Relaxed structures: amorphous Zn69Zr19In12 oxide

A learned potential made each cell by melting and quenching, and DFT then relaxed it at 0 K.

A cell of the glass, with its volume free (In6O56Zn31Zr8), relaxed in r2SCAN+rVV10:
101
Lattice="10.8603 0 0 0 10.8603 0 0 0 10.8603" pbc="T T T"
In 3.776 3.82 0.222
Zn 6.44 5.287 0.257
Zr 1.3 1.058 0.359
O 5.785 3.409 0.626
O 4.93 9.019 0.634
Zn 10.051 9.01 0.62
O 8.353 9.805 0.645
O 8.754 2.108 0.689
Zn 4.107 7.301 0.65
Zn 2.801 9.406 0.886
Zn 0.837 4.118 1.083
O 5.822 0.544 1.275
O 9.714 4.31 1.437
O 10.567 7.283 1.419
O 0.428 10.362 1.412
O 7.331 6.239 1.59
Zn 6.677 9.606 1.56
O 0.503 2.186 1.916
O 2.627 4.276 1.982
O 2.651 0.826 2.086
Zn 6.205 2.297 2.1
Zn 9.235 6.041 2.178
Zr 9.414 2.473 2.641
O 2.397 8.974 2.633
Zn 4.449 0.34 2.672
O 4.456 6.915 2.658
Zn 0.827 7.759 2.877
Zn 2.804 2.598 3.04
O 7.239 8.734 3.215
Zr 0.998 0.109 3.346
Zr 6.52 6.78 3.321
Zn 3.228 5.471 3.376
O 4.698 2.207 3.477
O 7.517 2.253 3.47
O 9.979 0.843 3.807
O 4.888 9.97 4.039
O 9.646 3.916 4.109
O 8.738 6.633 4.069
O 1.931 6.747 4.098
Zn 9.027 8.636 4.1
O 0.017 9.17 4.051
O 6.277 4.968 4.213
Zr 3.608 8.41 4.171
O 1.595 2.097 4.493
Zn 7.72 3.81 4.659
O 2.366 10.25 4.854
Zn 5.788 1.73 5.004
O 5.387 7.468 5.027
Zn 6.441 9.389 5.11
Zn 0.106 3.087 5.259
O 3.366 4.71 5.284
Zn 8.96 0.385 5.467
Zn 2.919 2.841 5.747
Zn 5.152 5.398 5.683
O 8.267 9.399 5.766
In 9.506 5.854 5.891
In 1.07 9.13 6.041
O 7.228 1.254 6.19
In 1.867 6.125 6.163
O 3.003 7.979 6.191
O 4.306 1.635 6.308
O 0.346 4.658 6.44
Zn 3.613 10.671 6.378
O 9.995 1.852 6.45
O 8.019 4.357 6.542
O 0.038 7.421 6.54
O 5.274 9.709 6.841
Zn 4.886 7.886 7.003
O 10.407 10.244 6.966
Zn 8.358 2.59 7.268
O 8.402 6.988 7.378
O 5.441 6.114 7.477
O 1.986 2.389 7.572
Zn 6.519 0.099 7.667
O 2.006 10.404 7.659
Zr 0.391 1.075 7.844
Zr 9.257 8.727 7.789
Zn 7.262 5.573 7.952
Zn 3.82 1.876 8.216
O 2.367 5.724 8.167
In 1.14 4.139 8.555
O 8.008 10.074 8.593
Zn 4.15 5.424 8.701
O 10.357 2.9 8.843
O 5.307 0.872 9.036
O 4.474 3.508 9.045
O 7.903 2.231 9.128
Zn 1.717 9.276 9.221
O 10.597 8.493 9.443
O 10.777 0.509 9.745
Zn 6.118 2.591 9.682
O 7.72 4.932 9.701
In 8.583 0.474 10.194
O 0.142 5.077 10.206
Zr 9.194 3.73 10.284
Zn 0.612 6.917 10.417
O 2.76 10.778 10.356
O 1.954 2.955 10.493
O 2.315 7.893 10.522
Zn 4.845 10.689 10.525
O 4.585 5.735 10.607

A cell of the glass, with its volume free (In4O54Zn30Zr9), relaxed in r2SCAN+rVV10:
97
Lattice="10.6428 0 0 0 10.6428 0 0 0 10.6428" pbc="T T T"
Zr 8.583 0.744 0.232
O 5.313 7.12 0.294
O 7.999 5.098 0.442
Zn 9.861 8.5 0.451
In 5.407 9.211 0.658
Zn 0.842 1.188 0.91
Zr 4.06 1.677 0.859
Zr 2.311 6.68 0.894
O 2.361 0.081 0.967
Zn 6.839 3.646 1.043
O 0.608 4.488 0.995
Zn 6.814 6.513 1.256
Zr 9.74 5.798 1.403
O 9.981 10.239 1.374
O 7.17 10.295 1.429
O 8.285 2.312 1.52
O 8.452 7.52 1.714
O 3.199 5.114 1.819
O 0.621 7.218 1.94
O 3.405 7.99 2.01
O 5.538 2.614 2.083
O 4.62 10.627 2.1
O 0.27 2.097 2.567
Zn 1.558 3.622 2.559
O 6.104 5.223 2.553
O 3.189 2.441 2.721
Zn 6.315 0.881 2.844
Zn 7.869 9.052 2.8
In 2.745 9.815 2.865
Zn 10.428 0.252 3.147
Zr 4.406 4.259 3.17
O 9.22 4.874 3.204
Zr 9.04 2.663 3.466
Zn 4.577 7.642 3.554
Zn 0.014 8.116 3.594
O 6.196 8.632 3.854
O 8.691 0.711 3.997
Zn 7.369 5.109 4.001
O 0.982 9.748 3.959
O 1.833 4.344 4.4
O 4.109 6.042 4.45
O 8.903 8.592 4.421
Zn 3.884 1.744 4.463
O 7.428 3.224 4.466
O 5.669 0.963 4.667
O 3.53 9.047 4.666
Zn 10.495 4.984 4.769
O 0.509 6.774 4.799
Zn 2.322 6.27 5.01
O 10.195 3.024 5.213
O 4.671 3.618 5.158
Zn 5.243 9.832 5.234
Zn 7.271 7.929 5.348
O 6.744 6.11 5.536
O 2.529 1.273 5.676
Zn 1.577 2.902 5.683
Zn 6.222 2.526 5.842
In 9.038 10.236 5.752
Zn 4.921 5.378 6.135
Zn 2.667 9.14 6.442
O 9.771 5.334 6.678
Zn 0.07 7.169 6.671
O 7.236 9.535 6.714
O 2.096 7.294 6.802
Zn 7.827 5.39 6.917
O 9.568 1.109 7.092
O 4.458 9.789 7.112
Zr 9.663 3.161 7.234
O 10.02 8.904 7.157
Zn 3.41 1.034 7.345
O 7.527 3.476 7.31
O 5.24 1.756 7.526
O 1.112 3.159 7.673
O 4.661 5.831 8.036
O 2.054 10.396 8.126
Zr 5.985 10.502 8.226
O 7.671 6.704 8.341
Zn 8.337 8.534 8.327
Zn 2.832 6.791 8.436
In 0.042 10.608 8.44
Zn 6.448 2.798 8.755
O 9.725 3.97 9.124
Zn 5.864 7.035 9.051
O 7.321 1.112 9.341
Zn 8.918 5.675 9.352
O 6.439 8.913 9.359
Zn 4.177 4.565 9.55
O 9.211 9.679 9.631
Zr 1.034 3.632 9.686
O 2.398 5.255 9.67
Zn 2.787 9.857 9.864
O 4.598 0.158 9.978
O 10.461 1.555 9.958
O 2.677 7.956 9.97
O 5.329 3.283 10.241
O 10.256 6.775 10.235
O 2.496 2.504 10.513

A cell of the glass, with its volume free (In6O55Zn30Zr8), relaxed in r2SCAN+rVV10:
99
Lattice="10.6132 0 0 0 10.6132 0 0 0 10.6132" pbc="T T T"
Zn 10.167 0.601 0.167
Zn 5.961 4.991 0.166
O 4.875 6.646 0.317
O 8.364 0.157 0.393
In 4.742 0.663 0.552
Zn 2.139 9.384 0.595
In 7.377 2.211 0.736
O 10.013 7.254 0.663
In 1.245 6.28 0.818
Zr 6.418 8 0.86
O 0.636 2.138 0.992
O 2.892 4.868 1.246
O 7.325 5.938 1.326
Zn 9.945 3.524 1.433
O 5.731 3.659 1.521
O 0.481 10.12 1.514
O 3.114 0.142 1.785
O 2.315 7.853 1.77
Zn 10.04 8.634 2.043
O 6.321 0.793 2.063
Zn 9.121 6.238 2.052
Zn 4.036 3.354 2.192
O 0.155 5.067 2.198
In 3.876 6.589 2.33
O 7.921 8.574 2.348
O 8.29 3.086 2.405
Zn 8.088 10.52 2.417
O 5.175 8.425 2.595
Zr 1.118 1.172 2.73
O 2.665 2.562 3.095
Zr 7.074 4.546 3.183
Zn 1.486 4.172 3.446
O 9.613 0.551 3.534
O 5.437 5.903 3.533
In 3.657 9.647 3.504
Zn 5.969 1.519 3.752
O 8.231 6.169 3.817
Zn 6.567 7.643 3.774
O 2.603 5.672 3.943
O 0.016 8.172 3.939
O 0.272 2.674 4.001
O 5.743 3.351 4.214
O 1.861 0.081 4.338
O 4.515 0.579 4.647
Zn 0.138 9.904 4.732
O 8.327 3.822 4.949
Zn 4.368 4.857 4.922
Zn 8.998 7.597 4.884
O 3.462 8.171 4.946
In 1.618 7.156 5.084
O 7.38 0.969 5.179
Zn 2.925 1.653 5.203
Zr 9.341 2.011 5.153
O 7.256 8.268 5.572
O 3.201 3.516 5.709
Zn 9.572 4.989 5.795
Zn 6.729 3.398 6.031
Zn 5.643 0.609 6.221
O 10.136 6.733 6.16
Zn 8.082 9.993 6.248
O 9.956 0.214 6.257
O 5.822 5.21 6.284
O 0.084 3.584 6.59
Zn 6.119 7.03 6.623
Zn 3.536 8.84 6.774
O 1.83 5.981 6.882
O 1.537 8.72 6.892
O 2.157 1.48 7.188
Zr 2.059 4.033 7.214
O 5.516 2.376 7.254
O 8.387 2.589 7.303
O 4.502 10.357 7.512
O 4.798 7.678 7.849
Zr 0.877 10.494 7.817
Zn 5.461 4.294 8.022
O 7.343 10.226 8
Zr 0.436 7.143 8.106
Zn 3.916 1.482 8.2
Zn 7.105 1.554 8.313
O 10.147 8.921 8.545
Zr 9.79 3.349 8.603
O 3.673 4.713 8.552
Zn 5.727 9.258 8.648
O 9.828 5.548 8.663
O 10.373 1.291 8.931
O 1.242 3.585 9.122
O 6.864 4.876 9.131
Zn 3.819 6.659 9.19
Zn 8.529 9.502 9.444
O 1.893 6.917 9.524
O 1.921 10.319 9.543
Zn 8.256 6.133 9.618
O 7.467 7.89 9.739
Zn 1.628 1.724 9.937
O 6.09 1.679 9.889
O 3.517 2.066 10.061
Zn 3.016 3.97 10.196
O 8.913 3.319 10.382
O 5.303 9.404 10.521

A cell of the glass, with its volume free (In6O56Zn31Zr8), relaxed in r2SCAN+rVV10:
101
Lattice="10.7125 0 0 0 10.7125 0 0 0 10.7125" pbc="T T T"
O 0.572 0.848 0.282
Zr 6.462 7.764 0.345
O 3.199 0.657 0.517
O 8.558 0.38 0.571
Zn 3.523 6.868 0.569
O 10.683 8.864 0.74
O 5.814 9.644 0.795
O 5.416 2.876 0.859
O 1.885 5.949 0.962
O 2.361 3.041 1.158
O 2.878 8.731 1.196
O 9.796 3.682 1.376
Zr 8.773 5.778 1.555
O 5.113 6.733 1.682
O 8.062 7.72 1.666
Zr 1.528 10.328 1.694
Zn 0.892 7.438 1.783
Zn 9.352 1.743 1.926
Zn 8.977 9.604 1.928
Zn 3.833 2.009 1.982
In 1.105 4.262 2.234
Zn 6.426 3.059 2.577
O 7.265 4.974 2.557
O 10.402 6.132 2.648
Zn 5.823 10.248 2.556
O 10.407 0.166 2.697
O 2.476 0.655 3.158
O 5.298 1.33 3.204
Zn 3.291 8.362 3.182
O 1.355 8.687 3.288
O 8.114 2.367 3.371
Zr 5.609 5.893 3.394
O 7.634 10.152 3.353
O 4.997 4.063 3.73
O 0.387 2.88 3.871
O 4.741 9.385 3.937
O 1.953 5.051 4.033
Zn 0.741 1.001 4.14
Zn 7.134 1.048 4.389
O 4.095 6.954 4.421
Zn 3.94 0.581 4.522
Zn 0.241 6.02 4.491
Zn 9.273 3.331 4.639
O 6.793 7.171 4.603
Zn 7.922 8.828 4.631
Zn 1.839 3.355 5.128
Zn 0.528 8.909 5.054
O 9.455 5.168 5.276
Zn 5.118 3.26 5.502
O 3.242 2.141 5.692
In 2.821 5.912 5.801
Zr 5.051 8.383 5.764
O 1.01 10.689 5.797
O 1.076 7.219 5.857
O 9.389 9.095 5.883
O 6.286 1.62 6.038
O 7.064 3.979 6.114
In 7.695 5.889 6.064
O 9.452 2.216 6.332
O 6.763 9.466 6.285
O 4.12 10.212 6.314
O 4.396 4.809 6.583
O 1.276 4.524 6.727
O 3.667 7.519 7.027
In 10.051 0.287 7.085
Zn 5.753 0.214 7.23
In 2.579 0.708 7.2
Zn 0.11 6.094 7.208
O 6.422 7.15 7.291
Zr 7.627 2.591 7.469
Zn 0.113 3.235 7.584
O 9.001 6.733 7.622
Zr 8.124 8.657 7.654
Zn 2.169 8.275 7.976
O 8.085 0.512 8.067
Zn 4.173 3.692 8.066
O 0.777 1.457 8.204
Zn 4.852 6.489 8.29
O 8.992 3.812 8.558
O 10.001 9.301 8.569
O 3.48 2.056 8.75
O 6.135 3.16 8.777
O 1.186 6.843 8.758
O 2.471 9.943 8.754
O 5.509 0.136 9.13
Zn 8.276 5.624 9.056
O 1.034 3.772 9.512
O 4.01 5.122 9.49
O 7.533 8.641 9.561
Zn 2.031 5.379 9.747
Zn 10.532 7.723 9.834
O 4.66 7.729 9.869
Zn 5.165 1.841 9.957
Zn 7.214 10.636 10.032
Zr 1.919 2.018 10.119
Zn 10.013 10.441 10.119
Zn 9.992 3.949 10.23
In 4.001 9.722 10.2
O 9.694 6.022 10.431
Zn 5.626 4.436 10.457
O 7.017 5.772 10.498

A cell of the glass, with its volume free (In4O54Zn30Zr9), relaxed in r2SCAN+rVV10:
97
Lattice="10.7909 0 0 0 10.7909 0 0 0 10.7909" pbc="T T T"
Zn 9.735 6.879 0.038
O 8.466 5.317 0.159
O 2.274 8.956 0.209
O 1.818 0.887 0.272
O 5.667 4.816 0.402
O 10.171 8.721 0.401
O 5.005 1.892 0.588
Zn 0.996 4.024 0.716
O 2.892 4.012 0.736
O 0.644 6.076 0.791
Zn 3.6 0.703 0.917
O 7.573 2.312 1.123
O 7.063 7.555 1.139
Zr 0.701 10.102 1.093
O 3.632 6.859 1.185
O 4.877 9.795 1.167
Zn 7.322 4.233 1.444
O 10.214 3.249 1.511
Zn 6.813 9.457 1.626
Zn 9.326 1.446 1.662
Zr 3.426 8.696 2.022
In 4.026 5.081 2.161
Zn 5.976 2.069 2.314
O 2.58 10.632 2.359
O 10.283 10.718 2.644
Zn 7.821 6.714 2.721
O 1.385 8.453 2.699
Zr 0.623 6.618 2.75
O 5.307 3.82 3.157
O 7.971 4.783 3.179
O 9.54 7.486 3.222
O 2.274 5.498 3.324
Zn 9.454 3.527 3.402
Zn 9.15 9.331 3.486
O 7.119 9.528 3.503
O 8.427 1.732 3.584
Zn 2.364 1.05 3.738
O 6.092 6.684 3.718
O 2.827 2.844 3.915
O 5.539 1.164 3.983
O 3.885 8.715 4.043
O 10.571 5.226 4.053
Zn 6.485 4.896 4.418
Zn 10.419 0.802 4.472
O 0.135 2.627 4.494
Zr 1.415 4.125 4.647
Zn 1.893 8.917 4.689
Zr 5.723 8.319 4.761
Zr 7.341 0.661 4.874
In 4.616 2.721 4.997
O 1.451 10.757 5.032
Zn 9.91 6.783 5.22
O 9.138 10.336 5.212
O 0.99 7.4 5.378
O 5.681 4.205 6.037
O 8.246 7.505 5.961
O 6.41 9.799 6.14
O 7.533 1.921 6.399
O 5.066 7.343 6.392
O 3.409 1.898 6.541
O 1.794 4.618 6.569
Zn 1.578 0.89 6.679
Zn 8.389 9.293 6.718
O 10.229 5.658 7.125
Zn 1.352 6.611 7.115
O 0.087 2.044 7.409
Zn 5.15 5.731 7.357
Zn 9.022 1.369 7.604
Zn 6.843 3.325 7.627
Zn 2.995 3.574 7.594
Zn 5.373 8.85 7.583
Zn 0.068 3.96 7.689
In 8.429 6.392 7.695
Zn 4.101 1.079 8.19
O 8.757 10.362 8.188
O 1.44 10.73 8.348
O 6.874 5.24 8.355
O 4.072 4.816 8.626
O 2.032 7.346 8.695
O 4.263 10.051 8.668
O 5.557 2.3 8.792
O 8.331 2.629 9.035
Zn 2.406 9.222 8.977
O 2.789 2.371 9.159
O 5.661 7.757 9.23
O 8.471 7.501 9.409
Zr 0.79 1.515 9.482
O 0.317 3.597 9.642
Zn 8.973 9.577 9.899
In 6.958 1.445 10.117
Zn 5.419 9.44 10.142
Zr 4.282 3.51 10.152
Zr 6.72 6.452 10.299
Zn 9.285 3.621 10.436
Zn 2.214 6.908 10.539
O 10.132 0.611 10.68
O 7.198 10.258 10.661

A cell of the glass, with its volume free (In6O55Zn30Zr8), relaxed in r2SCAN+rVV10:
99
Lattice="10.7808 0 0 0 10.7808 0 0 0 10.7808" pbc="T T T"
O 2.032 9.967 0.094
O 5.266 6.619 0.163
Zn 4.722 1.142 0.308
Zn 7.619 4.319 0.336
In 4.607 4.54 0.517
Zr 0.105 10.769 0.519
Zn 1.565 8.072 0.731
O 10.436 8.732 0.79
O 7.374 8.729 0.857
O 9.264 3.68 1.157
O 0.704 6.019 1.182
O 8.963 0.647 1.377
O 4.3 2.557 1.607
Zn 9.678 5.681 1.609
Zr 6.611 7.03 1.646
O 5.424 10.66 1.815
O 0.874 1.12 1.913
O 6.365 4.918 1.876
Zn 7.4 10.297 2.008
O 3.384 4.973 2.237
Zn 9.131 2.246 2.546
Zn 1.938 6.171 2.614
O 8.405 6.674 2.702
O 2.432 8.177 2.727
Zn 4.191 9.191 2.8
Zn 2.953 3.264 3.004
O 7.153 2.312 3.098
O 5.369 7.607 3.079
Zr 5.327 1.501 3.153
Zn 7.384 4.367 3.445
Zn 4.692 5.635 3.505
In 1.634 0.462 3.613
O 8.184 9.947 3.721
O 3.704 0.08 3.872
Zn 8.646 8.174 3.87
O 9.769 1.452 4.208
O 9.108 4.25 4.213
O 1.758 2.5 4.304
O 0.963 6.222 4.277
O 4.426 2.822 4.492
O 6.133 0.445 4.714
O 6.152 5.258 4.828
Zn 9.94 5.867 4.866
Zr 2.031 7.904 4.932
O 1.076 9.728 4.908
Zn 10.707 2.92 5.021
O 3.45 6.107 4.964
Zr 8.17 0.66 5.13
O 9.296 7.519 5.509
O 3.776 8.643 5.573
Zn 5.832 3.518 5.663
In 5.193 6.964 5.839
Zn 3.07 2.361 5.873
Zn 1.86 5.221 5.918
Zr 4.877 10.313 5.967
O 6.339 8.646 6.115
O 7.554 2.499 6.178
Zn 8.585 4.158 6.238
O 10.641 4.478 6.275
Zn 1.326 0.087 6.417
O 8.859 10.366 6.69
O 3.214 0.579 6.795
O 0.286 1.715 6.803
O 1.787 7.042 6.87
O 2.444 3.748 7.082
In 8.204 8.322 7.051
O 6.063 0.363 7.354
O 5.204 3.406 7.495
O 7.854 5.328 7.581
Zn 0.628 3.406 7.762
O 4.871 6.427 7.867
O 0.999 9.946 8.117
In 9.951 0.609 8.185
Zn 0.751 7.992 8.221
In 6.691 2.169 8.257
Zn 6.115 5.017 8.353
Zn 3.032 6.354 8.417
O 9.68 7.564 8.511
Zn 3.568 3.176 8.601
Zn 9.268 5.621 8.827
O 7.155 8.416 8.938
O 4.297 9.298 8.929
Zn 6.164 10.07 8.942
O 8.66 2.184 9.035
Zr 2.758 10.525 9.096
O 10.77 4.454 9.269
Zn 5.329 7.652 9.362
O 3.541 1.499 9.574
O 1.852 7.243 9.698
O 0.394 1.399 9.845
O 3.146 4.688 9.774
O 9.229 10.218 9.766
O 6.308 0.9 10.009
O 6.19 3.866 9.964
Zn 10.125 2.959 10.347
Zn 1.381 5.364 10.307
Zr 8.875 8.264 10.334
Zn 8.098 0.973 10.534
O 8.456 6.187 10.722
